Relaxed structures from a DFT study of Ca on Ga's site at the inversion domain boundary of the type IDB* on (10-10) in GaN (P63mc)

They can include metastable forms and reference structures, such as a clean host or a free molecule. Learned potentials proposed many of the starting structures, and made any amorphous part.

A guest at one site (CaGa143N144, charge -1), relaxed in r2SCAN:
288
Lattice="9.551 0 0 0 10.3685 0 0 0 33.1744" pbc="T T T"
N 3.21 3.211 0.844
N 9.525 3.211 0.844
Ga 3.189 10.342 0.809
Ga 9.546 10.342 0.809
N 6.368 3.192 0.86
Ga 3.197 5.147 0.861
Ga 6.368 5.147 0.875
Ga 9.539 5.147 0.861
N 0.001 8.376 0.856
N 3.183 8.376 0.856
N 6.368 8.382 0.862
Ga 6.368 10.335 0.873
N 1.592 0.698 1.491
Ga 1.592 2.577 1.734
N 4.769 0.595 1.785
N 7.966 0.595 1.785
Ga 4.775 2.55 1.789
Ga 7.96 2.55 1.789
N 1.592 5.738 1.764
N 4.779 5.796 1.787
N 7.956 5.796 1.787
Ga 1.592 7.697 1.785
Ga 4.772 7.75 1.79
Ga 7.963 7.75 1.79
Ca 1.592 0.016 3.609
N 1.592 3.149 3.625
N 4.794 3.208 3.617
N 7.941 3.208 3.617
Ga 1.592 5.136 3.632
Ga 4.787 5.145 3.63
Ga 7.948 5.145 3.63
N 1.592 8.143 3.626
N 4.772 8.372 3.631
N 7.963 8.372 3.631
Ga 4.789 10.338 3.657
Ga 7.946 10.338 3.657
Ga 6.368 2.534 4.539
Ga 0.001 7.688 4.543
Ga 3.183 7.688 4.543
Ga 6.368 7.739 4.541
N 6.368 0.592 4.561
Ga 3.221 2.568 4.57
Ga 9.514 2.568 4.57
N 3.2 5.732 4.568
N 9.535 5.732 4.568
N 6.368 5.79 4.56
N 3.392 0.69 4.699
N 9.343 0.69 4.699
N 3.186 3.211 6.427
N 6.367 3.191 6.394
N 9.549 3.211 6.427
Ga 3.187 5.141 6.418
Ga 6.368 5.138 6.401
Ga 9.548 5.141 6.418
N 3.189 8.381 6.391
N 6.367 8.387 6.39
N 9.546 8.381 6.391
Ga 3.219 10.337 6.435
Ga 6.368 10.337 6.41
Ga 9.516 10.337 6.435
N 1.592 0.576 7.307
Ga 1.592 2.559 7.279
Ga 4.778 2.551 7.286
Ga 7.957 2.551 7.286
N 1.592 5.785 7.292
N 4.783 5.776 7.297
N 7.952 5.776 7.297
Ga 1.592 7.766 7.269
Ga 4.778 7.756 7.273
Ga 7.957 7.756 7.273
N 4.801 0.574 7.356
N 7.934 0.574 7.356
Ga 1.592 0.656 9.24
N 1.592 2.637 9.24
N 4.778 2.644 9.247
N 7.957 2.644 9.247
Ga 1.592 5.849 9.228
Ga 4.777 5.844 9.233
Ga 7.958 5.844 9.233
N 1.592 7.83 9.231
N 4.777 7.825 9.233
N 7.958 7.825 9.233
Ga 4.787 0.661 9.269
Ga 7.948 0.661 9.269
N 0.001 0.03 10.144
N 3.183 0.03 10.144
Ga 0.001 3.271 10.107
Ga 3.182 3.271 10.107
Ga 6.367 3.273 10.115
N 0.001 5.217 10.127
N 3.182 5.217 10.127
N 6.367 5.218 10.134
Ga -0.001 8.456 10.104
Ga 3.184 8.456 10.104
Ga 6.367 8.452 10.11
N 6.367 0.025 10.169
Ga 0.002 0.684 11.969
Ga 3.182 0.684 11.969
Ga 6.367 0.685 11.985
N 0.001 2.634 11.966
N 3.183 2.634 11.966
N 6.367 2.635 11.972
Ga 0 5.868 11.959
Ga 3.183 5.868 11.959
Ga 6.367 5.868 11.964
N 0 7.817 11.962
N 3.184 7.817 11.962
N 6.367 7.816 11.967
N 1.592 0.04 12.887
N 4.772 0.04 12.891
N 7.963 0.04 12.891
Ga 1.592 3.271 12.872
Ga 4.774 3.271 12.873
Ga 7.961 3.271 12.873
N 1.592 5.225 12.879
N 4.774 5.225 12.88
N 7.961 5.225 12.88
Ga 1.592 8.455 12.869
Ga 4.775 8.455 12.871
Ga 7.96 8.455 12.871
Ga 1.592 0.681 14.716
Ga 4.774 0.681 14.718
Ga 7.961 0.681 14.718
N 1.592 2.634 14.718
N 4.775 2.634 14.72
N 7.96 2.634 14.72
Ga 1.592 5.865 14.71
Ga 4.775 5.865 14.711
Ga 7.96 5.865 14.711
N 1.592 7.818 14.716
N 4.775 7.817 14.717
N 7.96 7.817 14.717
N 0.001 0.04 15.637
N 3.183 0.04 15.637
N 6.368 0.041 15.636
Ga 0.001 3.273 15.629
Ga 3.183 3.273 15.629
Ga 6.368 3.273 15.629
N 0.001 5.226 15.632
N 3.183 5.226 15.632
N 6.368 5.225 15.632
Ga 0.001 8.456 15.627
Ga 3.183 8.456 15.627
Ga 6.368 8.456 15.627
Ga 0.001 0.68 17.468
Ga 3.183 0.68 17.468
Ga 6.368 0.68 17.468
N 0 2.633 17.47
N 3.184 2.633 17.47
N 6.368 2.633 17.47
Ga 0 5.864 17.465
Ga 3.184 5.864 17.465
Ga 6.368 5.864 17.465
N 0 7.817 17.468
N 3.184 7.816 17.468
N 6.368 7.817 17.468
N 1.592 0.04 18.386
N 4.776 0.04 18.385
N 7.959 0.04 18.385
Ga 1.592 3.272 18.382
Ga 4.776 3.272 18.382
Ga 7.959 3.272 18.382
N 1.592 5.224 18.384
N 4.776 5.224 18.384
N 7.959 5.224 18.384
Ga 1.592 8.456 18.381
Ga 4.776 8.456 18.381
Ga 7.959 8.456 18.381
Ga 1.592 0.676 20.222
Ga 4.776 0.676 20.222
Ga 7.96 0.676 20.222
N 1.592 2.63 20.22
N 4.776 2.63 20.22
N 7.96 2.63 20.22
Ga 1.592 5.86 20.222
Ga 4.776 5.86 20.222
Ga 7.96 5.86 20.222
N 1.592 7.814 20.219
N 4.776 7.814 20.219
N 7.96 7.814 20.219
N 0 0.038 21.135
N 3.184 0.038 21.135
N 6.368 0.038 21.135
Ga 0 3.273 21.13
Ga 3.184 3.273 21.13
Ga 6.368 3.273 21.13
N 0 5.222 21.135
N 3.184 5.222 21.135
N 6.368 5.222 21.135
Ga 0 8.457 21.129
Ga 3.184 8.457 21.129
Ga 6.368 8.457 21.129
Ga 0.001 0.674 22.982
Ga 3.183 0.674 22.982
Ga 6.368 0.674 22.982
N 0.001 2.618 22.966
N 3.184 2.618 22.966
N 6.368 2.618 22.967
Ga 0.001 5.858 22.984
Ga 3.184 5.858 22.984
Ga 6.368 5.858 22.984
N 0.001 7.802 22.965
N 3.183 7.802 22.965
N 6.368 7.802 22.965
N 1.592 0.044 23.857
N 4.775 0.043 23.854
N 7.96 0.043 23.854
Ga 1.592 3.248 23.856
Ga 4.775 3.248 23.855
Ga 7.96 3.248 23.855
N 1.592 5.229 23.86
N 4.776 5.229 23.859
N 7.96 5.229 23.859
Ga 1.592 8.431 23.855
Ga 4.775 8.431 23.853
Ga 7.96 8.431 23.853
N 1.592 3.181 25.796
N 4.775 3.181 25.794
N 7.961 3.181 25.794
Ga 1.592 5.161 25.811
Ga 4.775 5.161 25.809
Ga 7.96 5.161 25.809
N 1.592 8.364 25.795
N 4.775 8.364 25.793
N 7.96 8.364 25.793
Ga 1.592 10.346 25.807
Ga 4.774 10.346 25.802
Ga 7.961 10.346 25.802
N 0 0.608 26.682
N 3.184 0.608 26.682
N 6.368 0.609 26.671
Ga 0.001 2.552 26.682
Ga 3.184 2.552 26.682
Ga 6.368 2.552 26.677
N 0 5.792 26.69
N 3.184 5.792 26.69
N 6.368 5.791 26.686
Ga 0 7.736 26.681
Ga 3.184 7.736 26.681
Ga 6.368 7.735 26.676
N 0 3.191 28.52
N 3.184 3.191 28.52
N 6.368 3.192 28.513
Ga 0.001 5.14 28.538
Ga 3.184 5.14 28.538
Ga 6.368 5.139 28.534
N 0 8.374 28.52
N 3.184 8.374 28.52
N 6.368 8.373 28.513
Ga -0.001 10.325 28.53
Ga 3.185 10.325 28.53
Ga 6.368 10.322 28.513
N 1.592 0.601 29.423
N 4.785 0.6 29.414
N 7.951 0.6 29.414
Ga 1.592 2.554 29.446
Ga 4.779 2.554 29.44
Ga 7.957 2.554 29.44
N 1.592 5.784 29.44
N 4.777 5.783 29.436
N 7.958 5.783 29.436
Ga 1.592 7.739 29.446
Ga 4.778 7.736 29.441
Ga 7.958 7.736 29.441
N 1.592 3.191 31.278
N 4.781 3.195 31.268
N 7.955 3.195 31.268
Ga 1.592 5.144 31.29
Ga 4.778 5.145 31.286
Ga 7.957 5.145 31.286
N 1.592 8.381 31.274
N 4.782 8.373 31.27
N 7.954 8.373 31.27
Ga 1.592 10.337 31.275
Ga 4.793 10.326 31.258
Ga 7.943 10.326 31.258
N 3.213 0.6 32.131
N 9.522 0.6 32.131
N 6.368 0.601 32.191
Ga 3.191 2.548 32.198
Ga 9.545 2.548 32.198
Ga 6.368 2.555 32.203
N 3.187 5.79 32.189
N 6.368 5.785 32.2
N 9.548 5.79 32.189
Ga 3.186 7.743 32.2
Ga 6.368 7.738 32.208
Ga 9.55 7.743 32.2

A guest at one site (CaGa143N144, charge -1), relaxed in r2SCAN:
288
Lattice="9.551 0 0 0 10.3685 0 0 0 33.1744" pbc="T T T"
N 3.393 3.29 0.727
N 9.341 3.29 0.727
Ga 3.221 5.172 0.847
Ga 9.514 5.172 0.847
N 6.367 3.194 0.866
Ga 6.367 5.139 0.879
N 3.199 8.336 0.857
N 9.535 8.336 0.857
N 6.367 8.393 0.865
Ga 0.002 10.295 0.873
Ga 3.181 10.295 0.873
Ga 6.367 10.346 0.874
N 1.592 0.378 1.798
N 4.772 0.603 1.793
N 7.962 0.603 1.793
Ca 1.591 2.619 1.819
Ga 4.789 2.567 1.769
Ga 7.945 2.567 1.769
N 1.592 5.747 1.8
N 4.794 5.808 1.807
N 7.941 5.808 1.807
Ga 1.592 7.733 1.793
Ga 4.786 7.744 1.795
Ga 7.948 7.744 1.795
N 4.768 3.194 3.641
N 7.966 3.194 3.641
Ga 4.774 5.151 3.635
Ga 7.96 5.151 3.635
N 4.778 8.395 3.637
N 7.956 8.395 3.637
Ga 1.592 10.299 3.639
Ga 4.772 10.35 3.635
Ga 7.962 10.35 3.635
Ga 1.592 5.176 3.693
N 1.592 8.338 3.66
N 1.592 3.296 3.94
Ga 6.367 2.56 4.544
Ga 6.367 7.74 4.542
N 0 0.604 4.57
N 3.183 0.604 4.57
N 6.367 0.61 4.563
Ga 3.189 2.566 4.612
Ga 9.545 2.566 4.612
N 3.209 5.808 4.58
N 6.367 5.788 4.563
N 9.525 5.808 4.58
Ga 3.196 7.741 4.556
Ga 9.538 7.741 4.556
N 6.367 3.205 6.405
Ga 3.19 5.145 6.408
Ga 9.544 5.145 6.408
Ga 6.367 5.151 6.402
N 3.186 8.395 6.407
N 6.367 8.39 6.395
N 9.548 8.395 6.407
Ga 3.185 10.338 6.408
Ga 6.367 10.334 6.401
Ga 9.549 10.338 6.408
N 3.213 3.206 6.468
N 9.521 3.206 6.468
N 1.592 0.597 7.297
N 4.781 0.588 7.304
N 7.954 0.588 7.304
Ga 1.592 2.583 7.291
Ga 4.793 2.571 7.309
Ga 7.941 2.571 7.309
N 1.592 5.776 7.29
N 4.781 5.781 7.298
N 7.954 5.781 7.298
Ga 1.592 7.756 7.274
Ga 4.778 7.758 7.279
Ga 7.957 7.758 7.279
Ga 4.777 0.646 9.241
Ga 7.957 0.646 9.241
Ga 1.592 0.655 9.233
N 1.592 2.632 9.248
Ga 1.592 5.836 9.227
Ga 4.777 5.838 9.232
Ga 7.957 5.838 9.232
N 1.592 7.817 9.232
N 4.776 7.82 9.236
N 7.958 7.82 9.236
N 4.783 2.625 9.26
N 7.951 2.625 9.26
N 0.002 0.021 10.13
N 3.182 0.021 10.13
N 6.367 0.018 10.137
Ga 3.185 3.262 10.111
Ga 6.367 3.262 10.127
Ga 9.549 3.262 10.111
N -0.001 5.207 10.125
N 3.184 5.207 10.125
N 6.367 5.208 10.132
Ga 0.001 8.446 10.105
Ga 3.182 8.446 10.105
Ga 6.367 8.445 10.11
Ga 0 0.677 11.961
Ga 3.183 0.677 11.961
Ga 6.367 0.676 11.966
N 0 2.626 11.966
N 3.184 2.626 11.966
N 6.367 2.625 11.977
Ga 0 5.86 11.958
Ga 3.183 5.86 11.958
Ga 6.367 5.861 11.963
N 0 7.81 11.959
N 3.183 7.81 11.959
N 6.367 7.809 11.964
N 1.592 0.033 12.877
N 4.774 0.033 12.879
N 7.96 0.033 12.879
Ga 1.592 3.264 12.871
Ga 4.774 3.264 12.875
Ga 7.961 3.264 12.875
N 1.592 5.218 12.875
N 4.774 5.218 12.877
N 7.96 5.218 12.877
Ga 1.592 8.448 12.868
Ga 4.774 8.448 12.869
Ga 7.96 8.448 12.869
Ga 1.592 0.675 14.71
Ga 4.775 0.674 14.711
Ga 7.96 0.674 14.711
N 1.592 2.627 14.715
N 4.775 2.627 14.718
N 7.96 2.627 14.718
Ga 1.592 5.859 14.708
Ga 4.775 5.859 14.709
Ga 7.96 5.859 14.709
N 1.592 7.812 14.712
N 4.775 7.812 14.713
N 7.959 7.812 14.713
N 0 0.035 15.629
N 3.183 0.035 15.629
N 6.367 0.035 15.629
Ga 0.001 3.267 15.627
Ga 3.183 3.267 15.627
Ga 6.367 3.267 15.627
N 0 5.22 15.628
N 3.183 5.22 15.628
N 6.367 5.22 15.628
Ga 0 8.451 15.625
Ga 3.183 8.451 15.625
Ga 6.367 8.451 15.625
Ga 0 0.675 17.464
Ga 3.183 0.675 17.464
Ga 6.367 0.675 17.463
N 0 2.628 17.465
N 3.183 2.628 17.465
N 6.367 2.628 17.465
Ga 0 5.859 17.462
Ga 3.183 5.859 17.462
Ga 6.367 5.859 17.462
N 0 7.812 17.464
N 3.183 7.812 17.464
N 6.367 7.812 17.464
N 1.592 0.036 18.38
N 4.775 0.036 18.38
N 7.959 0.036 18.38
Ga 1.592 3.268 18.379
Ga 4.775 3.268 18.379
Ga 7.959 3.268 18.379
N 1.592 5.22 18.379
N 4.775 5.22 18.379
N 7.959 5.22 18.379
Ga 1.592 8.452 18.379
Ga 4.775 8.452 18.379
Ga 7.959 8.452 18.379
Ga 1.592 0.673 20.219
Ga 4.775 0.673 20.219
Ga 7.959 0.673 20.219
N 1.592 2.627 20.214
N 4.775 2.627 20.214
N 7.959 2.627 20.214
Ga 1.592 5.858 20.218
Ga 4.775 5.858 20.218
Ga 7.959 5.858 20.218
N 1.592 7.812 20.215
N 4.775 7.812 20.215
N 7.959 7.812 20.215
N 0 0.036 21.131
N 3.183 0.036 21.131
N 6.367 0.036 21.131
Ga 0 3.271 21.125
Ga 3.183 3.271 21.125
Ga 6.367 3.271 21.125
N 0 5.22 21.13
N 3.183 5.22 21.13
N 6.367 5.22 21.129
Ga 0 8.455 21.127
Ga 3.183 8.455 21.127
Ga 6.367 8.455 21.127
Ga 0 0.672 22.982
Ga 3.183 0.672 22.982
Ga 6.367 0.672 22.982
N 0.001 2.616 22.958
N 3.182 2.616 22.958
N 6.367 2.617 22.959
Ga 0 5.858 22.98
Ga 3.183 5.858 22.98
Ga 6.367 5.858 22.98
N 0 7.802 22.962
N 3.183 7.802 22.962
N 6.367 7.802 22.962
Ga 1.592 3.247 23.849
Ga 4.774 3.248 23.846
Ga 7.961 3.248 23.846
N 1.592 0.043 23.857
N 4.775 0.043 23.855
N 7.96 0.043 23.855
N 1.592 5.228 23.854
N 4.775 5.229 23.851
N 7.959 5.229 23.851
Ga 1.592 8.43 23.855
Ga 4.775 8.43 23.853
Ga 7.96 8.43 23.853
N 1.592 3.179 25.785
N 4.772 3.178 25.78
N 7.963 3.178 25.78
Ga 1.592 5.16 25.807
Ga 4.774 5.159 25.804
Ga 7.96 5.159 25.804
N 1.592 8.363 25.793
N 4.774 8.363 25.791
N 7.96 8.363 25.791
Ga 1.592 10.344 25.809
Ga 4.774 10.343 25.807
Ga 7.96 10.343 25.807
N 0 0.607 26.686
N 3.183 0.607 26.686
N 6.367 0.606 26.68
Ga 6.367 2.55 26.657
Ga 0.001 2.552 26.673
Ga 3.182 2.552 26.673
N -0.001 5.792 26.683
N 3.184 5.792 26.683
N 6.367 5.793 26.677
Ga 0 7.736 26.682
Ga 3.183 7.736 26.682
Ga 6.367 7.735 26.677
N 0.001 3.192 28.506
N 3.182 3.192 28.506
N 6.367 3.194 28.48
Ga 3.184 5.142 28.535
Ga 6.367 5.141 28.527
Ga 9.55 5.142 28.535
N 0 8.376 28.519
N 3.183 8.376 28.519
N 6.367 8.375 28.513
Ga 0.001 10.326 28.538
Ga 3.183 10.326 28.538
Ga 6.367 10.323 28.531
N 1.592 0.604 29.437
N 4.778 0.6 29.431
N 7.957 0.6 29.431
Ga 1.592 2.559 29.44
Ga 4.786 2.555 29.413
Ga 7.948 2.555 29.413
N 1.592 5.787 29.432
N 4.779 5.789 29.431
N 7.956 5.789 29.431
Ga 1.592 7.741 29.448
Ga 4.778 7.741 29.444
Ga 7.957 7.741 29.444
N 4.801 3.196 31.219
N 7.933 3.196 31.219
N 1.592 3.192 31.268
Ga 1.592 5.145 31.286
Ga 4.777 5.142 31.281
Ga 7.957 5.142 31.281
N 1.592 8.392 31.275
N 4.782 8.386 31.272
N 7.952 8.386 31.272
Ga 1.592 10.345 31.293
Ga 4.778 10.339 31.287
Ga 7.956 10.339 31.287
N 3.189 0.603 32.2
N 6.367 0.613 32.201
N 9.546 0.603 32.2
Ga 3.22 2.57 32.174
Ga 6.367 2.573 32.198
Ga 9.514 2.57 32.173
N 3.185 5.807 32.17
N 6.367 5.787 32.203
N 9.549 5.807 32.17
Ga 3.187 7.744 32.191
Ga 6.367 7.742 32.208
Ga 9.548 7.744 32.191

A guest at one site (CaGa143N144, charge -1), relaxed in r2SCAN:
288
Lattice="9.551 0 0 0 10.3685 0 0 0 33.1744" pbc="T T T"
Ca 0.001 0.023 0.849
N 0 3.154 0.867
N 3.203 3.213 0.859
N 6.349 3.213 0.859
Ga 0 5.14 0.873
Ga 3.195 5.15 0.871
Ga 6.357 5.15 0.871
N 0 8.15 0.87
N 3.181 8.377 0.874
N 6.371 8.377 0.874
Ga 3.198 10.342 0.897
Ga 6.354 10.342 0.897
N 4.776 0.598 1.802
Ga 4.776 2.543 1.787
Ga 1.629 2.577 1.819
Ga 7.922 2.577 1.819
N 1.609 5.74 1.81
N 7.943 5.74 1.81
N 4.776 5.798 1.802
Ga 1.591 7.699 1.793
Ga 4.776 7.75 1.792
Ga 7.961 7.699 1.793
N 1.802 0.695 1.94
N 7.75 0.695 1.94
N 4.776 3.191 3.638
Ga 4.776 5.147 3.635
N 1.597 8.376 3.641
N 4.776 8.386 3.64
N 7.954 8.376 3.641
Ga 4.776 10.347 3.646
N 1.594 3.211 3.672
N 7.958 3.211 3.671
Ga 1.595 5.149 3.652
Ga 7.956 5.149 3.652
Ga 1.629 10.344 3.67
Ga 7.923 10.344 3.67
Ga 0 2.545 4.55
Ga 0 7.746 4.541
Ga 3.187 7.739 4.547
Ga 6.365 7.739 4.547
N 0 0.595 4.574
N 3.21 0.599 4.624
N 6.342 0.599 4.624
Ga 3.186 2.542 4.555
Ga 6.365 2.542 4.555
N 0 5.795 4.567
N 3.191 5.789 4.57
N 6.361 5.789 4.57
N 0 3.199 6.406
N 3.188 3.201 6.408
N 6.364 3.201 6.408
Ga 0 5.144 6.401
Ga 3.186 5.143 6.405
Ga 6.365 5.143 6.405
N 0 8.385 6.399
N 3.186 8.38 6.405
N 6.366 8.38 6.405
Ga 0 10.33 6.409
Ga 3.194 10.325 6.436
Ga 6.358 10.325 6.436
N 1.591 0.585 7.307
N 4.776 0.584 7.334
N 7.961 0.585 7.307
Ga 1.593 2.567 7.279
Ga 4.776 2.564 7.288
Ga 7.958 2.567 7.279
N 1.592 5.771 7.293
N 4.776 5.769 7.3
N 7.96 5.771 7.293
Ga 4.776 7.747 7.28
Ga 1.591 7.751 7.274
Ga 7.961 7.751 7.274
Ga 1.591 0.657 9.24
Ga 7.961 0.657 9.24
N 1.593 2.637 9.236
N 4.776 2.64 9.244
N 7.959 2.637 9.236
Ga 1.592 5.839 9.23
Ga 4.776 5.838 9.235
Ga 7.96 5.839 9.23
N 1.592 7.82 9.231
N 4.776 7.819 9.235
N 7.96 7.82 9.231
Ga 4.776 0.659 9.257
N 0 0.025 10.133
N 3.181 0.025 10.137
N 6.371 0.025 10.138
Ga 0 3.266 10.105
Ga 3.182 3.268 10.109
Ga 6.369 3.268 10.109
N 0 5.211 10.126
N 3.182 5.212 10.128
N 6.369 5.212 10.128
Ga 0 8.45 10.103
Ga 3.183 8.449 10.105
Ga 6.369 8.449 10.105
Ga 0 0.68 11.963
Ga 3.182 0.68 11.966
Ga 6.37 0.68 11.966
N 0 2.629 11.96
N 3.183 2.629 11.963
N 6.368 2.629 11.963
Ga 0 5.864 11.958
Ga 3.183 5.864 11.96
Ga 6.368 5.864 11.96
N 0 7.813 11.958
N 3.184 7.813 11.959
N 6.368 7.813 11.959
N 1.591 0.036 12.879
N 4.776 0.036 12.878
N 7.961 0.036 12.879
Ga 1.591 3.267 12.87
Ga 4.776 3.267 12.869
Ga 7.96 3.267 12.87
N 1.592 5.221 12.875
N 4.776 5.221 12.875
N 7.96 5.221 12.875
Ga 1.592 8.451 12.868
Ga 4.776 8.451 12.868
Ga 7.96 8.451 12.868
Ga 1.592 0.677 14.711
Ga 4.776 0.677 14.71
Ga 7.96 0.677 14.711
N 1.592 2.63 14.712
N 4.776 2.63 14.712
N 7.96 2.63 14.712
Ga 1.592 5.861 14.708
Ga 4.776 5.861 14.708
Ga 7.96 5.861 14.708
N 1.592 7.814 14.711
N 4.776 7.814 14.711
N 7.96 7.814 14.711
N 0 0.037 15.628
N 3.184 0.037 15.627
N 6.368 0.037 15.627
Ga 0 3.269 15.625
Ga 3.184 3.269 15.625
Ga 6.368 3.269 15.625
N 0 5.222 15.626
N 3.184 5.222 15.626
N 6.368 5.222 15.626
Ga 0 8.453 15.624
Ga 3.184 8.453 15.624
Ga 6.368 8.453 15.624
Ga 0 0.676 17.462
Ga 3.184 0.676 17.462
Ga 6.368 0.676 17.462
N 0 2.629 17.463
N 3.184 2.629 17.463
N 6.368 2.629 17.463
Ga 0 5.86 17.462
Ga 3.184 5.86 17.462
Ga 6.368 5.86 17.462
N 0 7.813 17.462
N 3.184 7.813 17.462
N 6.368 7.813 17.462
N 1.592 0.036 18.376
N 4.776 0.036 18.376
N 7.96 0.036 18.376
Ga 1.592 3.269 18.378
Ga 4.776 3.268 18.378
Ga 7.96 3.269 18.378
N 1.592 5.221 18.377
N 4.776 5.221 18.377
N 7.96 5.221 18.377
Ga 1.592 8.453 18.377
Ga 4.776 8.452 18.377
Ga 7.96 8.453 18.377
Ga 1.591 0.673 20.216
Ga 4.776 0.673 20.216
Ga 7.96 0.673 20.216
N 1.592 2.627 20.213
N 4.776 2.627 20.214
N 7.96 2.627 20.213
Ga 1.592 5.857 20.218
Ga 4.776 5.857 20.218
Ga 7.96 5.857 20.218
N 1.591 7.811 20.212
N 4.776 7.811 20.213
N 7.96 7.811 20.212
N 0 0.035 21.127
N 3.183 0.035 21.124
N 6.368 0.035 21.124
Ga 0 3.27 21.127
Ga 3.183 3.27 21.126
Ga 6.368 3.27 21.126
N 0 5.22 21.13
N 3.184 5.219 21.128
N 6.368 5.219 21.128
Ga 0 8.454 21.126
Ga 3.183 8.454 21.124
Ga 6.368 8.454 21.124
Ga 0 0.672 22.978
Ga 3.182 0.671 22.974
Ga 6.369 0.671 22.974
N 0 2.616 22.962
N 3.183 2.616 22.96
N 6.369 2.616 22.96
Ga 0 5.856 22.982
Ga 3.183 5.855 22.98
Ga 6.369 5.855 22.98
N 0 7.8 22.96
N 3.182 7.799 22.958
N 6.369 7.799 22.958
N 1.592 0.041 23.848
N 4.776 0.037 23.836
N 7.959 0.041 23.848
Ga 4.776 8.425 23.845
Ga 1.592 3.246 23.855
Ga 4.776 3.246 23.85
Ga 7.96 3.246 23.855
N 1.592 5.227 23.855
N 4.776 5.228 23.851
N 7.96 5.227 23.855
Ga 1.592 8.429 23.852
Ga 7.96 8.429 23.852
N 1.592 3.182 25.792
N 4.776 3.183 25.786
N 7.96 3.182 25.792
Ga 1.592 5.162 25.809
Ga 4.776 5.161 25.805
Ga 7.96 5.162 25.809
N 1.592 8.365 25.79
N 4.776 8.363 25.782
N 7.959 8.365 25.79
Ga 1.593 10.348 25.8
Ga 4.776 10.346 25.783
Ga 7.959 10.348 25.8
N 0 0.611 26.669
N 3.193 0.611 26.659
N 6.359 0.611 26.659
Ga 0 2.554 26.682
Ga 3.187 2.554 26.676
Ga 6.365 2.554 26.676
N 0 5.794 26.686
N 3.185 5.793 26.683
N 6.366 5.793 26.683
Ga 0 7.739 26.681
Ga 3.186 7.736 26.676
Ga 6.366 7.736 26.676
N 0 3.193 28.52
N 3.189 3.197 28.511
N 6.363 3.197 28.511
Ga 0 5.143 28.539
Ga 3.186 5.144 28.534
Ga 6.365 5.144 28.534
N 0 8.382 28.516
N 3.19 8.375 28.512
N 6.362 8.375 28.512
Ga 0 10.336 28.524
Ga 3.201 10.324 28.506
Ga 6.351 10.324 28.506
N 1.621 0.603 29.373
N 4.776 0.604 29.433
N 7.93 0.603 29.373
Ga 1.599 2.552 29.439
Ga 4.776 2.559 29.444
Ga 7.953 2.552 29.439
N 1.595 5.793 29.431
N 4.776 5.788 29.443
N 7.956 5.793 29.431
Ga 1.594 7.747 29.441
Ga 4.776 7.742 29.448
Ga 7.958 7.747 29.441
Ga 1.597 10.345 31.225
Ga 7.955 10.345 31.226
N 1.618 3.215 31.261
N 4.776 3.195 31.277
N 7.934 3.215 31.261
Ga 1.605 5.151 31.279
Ga 4.776 5.15 31.293
Ga 7.947 5.151 31.279
N 1.591 8.38 31.273
N 4.776 8.385 31.279
N 7.96 8.38 31.273
Ga 4.776 10.339 31.291
N 0 0.703 31.905
N 3.177 0.599 32.201
N 6.374 0.599 32.201
Ga 0 2.582 32.151
Ga 3.183 2.556 32.207
Ga 6.368 2.556 32.207
N 0 5.743 32.181
N 3.187 5.801 32.204
N 6.365 5.801 32.204
Ga 0 7.703 32.204
Ga 3.181 7.755 32.209
Ga 6.371 7.755 32.209
